Relaxed structures: F-43m BAs(110) on F-43m InAs(110)

3 cells of BAs(110) on 2 of InAs(110), with [1-1-2] along [001]; the film is strained by +4.0% and +4.0% in the plane and −0.9% along its normal. The learned potential PET-MAD placed the film on the substrate, for up to three pairs of terminations. DFT then relaxed up to 6 Å on each side of the interface, with the rest of the substrate held and the rest of the film rigid, and the same atoms of each slab alone.

The interface (64 As, 42 B and 22 In atoms), relaxed in r2SCAN+rVV10:
128
Lattice="0 6.0877 0 -8.6093 0 0 0 0 60.48" pbc="T T F"
As -6.452 1.722 7.487
As -2.147 1.722 7.487
In -8.607 0.433 8.22
In -4.302 0.433 8.22
In -6.447 3.034 9.799
In -2.143 3.034 9.799
As -8.6 4.554 9.921
As -4.296 4.554 9.921
As -6.453 1.553 12.014
As -2.148 1.553 12.014
In -8.606 0.021 12.073
In -4.301 0.021 12.073
In -6.457 3.044 14.191
In -2.152 3.044 14.191
As -4.305 4.566 14.191
As 0 4.566 14.191
In -4.305 0 16.343
In 0 0 16.343
As -6.457 1.522 16.343
As -2.152 1.522 16.343
In -6.457 3.044 18.495
In -2.152 3.044 18.495
As -4.305 4.566 18.495
As 0 4.566 18.495
In -4.305 0 20.648
In 0 0 20.648
As -6.457 1.522 20.648
As -2.152 1.522 20.648
In -6.457 3.044 22.8
In -2.152 3.044 22.8
As -4.305 4.566 22.8
As 0 4.566 22.8
In -4.254 0.125 24.881
As -6.522 1.473 24.935
As -2.103 1.601 25.001
In -0.077 6.034 24.956
In -6.488 3.243 26.881
As -4.244 4.506 26.867
As -0.088 4.598 27.165
In -2.217 2.918 27.33
As -6.083 1.649 28.929
In -8.474 0.429 28.997
As -2.411 1.051 29.237
In -4.575 5.385 29.257
B -2.864 1.797 31.131
As -2.167 3.781 31.115
As -5.054 1.633 31.251
As -7.777 5.565 31.294
B -5.652 5.683 31.297
B -0.177 3.834 31.591
As -2.149 0.658 32.8
B -0.002 0.618 32.867
As -7.865 2.59 32.862
B -5.753 2.707 32.873
As -4.96 4.676 32.904
B -2.839 4.736 32.876
As -4.996 1.64 34.526
B -2.846 1.671 34.508
As -2.132 3.692 34.528
B -0.009 3.693 34.543
As -7.878 5.697 34.54
B -5.724 5.714 34.543
B -8.598 0.645 36.204
As -2.132 0.634 36.204
As -7.871 2.663 36.204
B -5.728 2.675 36.204
As -5.002 4.692 36.204
B -2.858 4.704 36.204
As -5.002 1.649 37.879
B -2.858 1.66 37.879
B -8.598 3.689 37.879
As -2.132 3.678 37.879
As -7.871 5.707 37.879
B -5.728 5.718 37.879
B -8.598 0.645 39.555
As -2.132 0.634 39.555
As -7.871 2.663 39.555
B -5.728 2.675 39.555
As -5.002 4.692 39.555
B -2.858 4.704 39.555
As -5.002 1.649 41.23
B -2.858 1.66 41.23
B -8.598 3.689 41.23
As -2.132 3.678 41.23
As -7.871 5.707 41.23
B -5.728 5.718 41.23
B -8.598 0.645 42.905
As -2.132 0.634 42.905
As -7.871 2.663 42.905
B -5.728 2.675 42.905
As -5.002 4.692 42.905
B -2.858 4.704 42.905
As -5.002 1.649 44.58
B -2.858 1.66 44.58
B -8.598 3.689 44.58
As -2.132 3.678 44.58
As -7.871 5.707 44.58
B -5.728 5.718 44.58
B -8.598 0.645 46.255
As -2.132 0.634 46.255
As -7.871 2.663 46.255
B -5.728 2.675 46.255
As -5.002 4.692 46.255
B -2.858 4.704 46.255
As -5.002 1.649 47.93
B -2.858 1.66 47.93
B -8.598 3.689 47.93
As -2.132 3.678 47.93
As -7.871 5.707 47.93
B -5.728 5.718 47.93
As -2.14 0.641 49.603
B -8.605 0.653 49.601
As -7.88 2.67 49.603
B -5.736 2.682 49.601
As -5.01 4.699 49.603
B -2.866 4.711 49.601
As -4.972 1.599 51.288
B -2.859 1.658 51.286
As -2.103 3.628 51.288
B -8.599 3.687 51.286
As -7.842 5.657 51.288
B -5.729 5.716 51.286
B -0.137 0.847 52.531
B -5.877 2.876 52.531
B -3.007 4.905 52.531
As -2.142 0.64 53.016
As -7.881 2.669 53.016
As -5.011 4.698 53.016

The strained slab of F-43m BAs(110) alone (42 As and 42 B atoms), relaxed in r2SCAN+rVV10:
84
Lattice="0 6.0877 0 -8.6093 0 0 0 0 35.84" pbc="T T F"
As -5.027 1.675 6.969
As -2.157 3.704 6.969
As -7.897 5.733 6.969
B -3.022 1.884 7.477
B -0.152 3.914 7.477
B -5.892 5.943 7.477
As -2.111 0.596 8.707
B -8.607 0.651 8.712
As -7.851 2.625 8.707
B -5.737 2.68 8.713
As -4.981 4.655 8.707
B -2.867 4.709 8.712
As -5.016 1.66 10.382
B -2.877 1.68 10.387
As -2.147 3.689 10.382
B -0.008 3.709 10.387
As -7.886 5.719 10.381
B -5.747 5.738 10.387
As -2.145 0.643 12.056
B -0.002 0.655 12.056
As -7.885 2.673 12.056
B -5.741 2.684 12.056
As -5.015 4.702 12.056
B -2.872 4.713 12.056
As -5.015 1.658 13.731
B -2.872 1.669 13.731
As -2.145 3.687 13.731
B -0.002 3.699 13.731
As -7.885 5.716 13.731
B -5.741 5.728 13.731
As -2.145 0.643 15.407
B -0.002 0.655 15.407
As -7.885 2.673 15.407
B -5.741 2.684 15.407
As -5.015 4.702 15.407
B -2.872 4.713 15.407
As -5.015 1.658 17.082
B -2.872 1.669 17.082
As -2.145 3.687 17.082
B -0.002 3.699 17.082
As -7.885 5.716 17.082
B -5.741 5.728 17.082
As -2.145 0.643 18.757
B -0.002 0.655 18.757
As -7.885 2.673 18.757
B -5.741 2.684 18.757
As -5.015 4.702 18.757
B -2.872 4.713 18.757
As -5.015 1.658 20.432
B -2.872 1.669 20.432
As -2.145 3.687 20.432
B -0.002 3.699 20.432
As -7.885 5.716 20.432
B -5.741 5.728 20.432
As -2.145 0.643 22.107
B -0.002 0.655 22.107
As -7.885 2.673 22.107
B -5.741 2.684 22.107
As -5.015 4.702 22.107
B -2.872 4.713 22.107
As -5.015 1.658 23.782
B -2.872 1.669 23.782
As -2.145 3.687 23.782
B -0.002 3.699 23.782
As -7.885 5.716 23.782
B -5.741 5.728 23.782
As -2.154 0.65 25.455
B -0.009 0.662 25.453
As -7.893 2.679 25.455
B -5.749 2.692 25.453
As -5.023 4.708 25.455
B -2.879 4.721 25.453
As -4.986 1.608 27.14
B -2.873 1.667 27.138
As -2.116 3.637 27.14
B -0.003 3.696 27.138
As -7.855 5.667 27.14
B -5.742 5.725 27.138
B -0.15 0.856 28.383
B -5.89 2.885 28.383
B -3.02 4.914 28.383
As -2.155 0.649 28.867
As -7.894 2.678 28.867
As -5.025 4.708 28.867
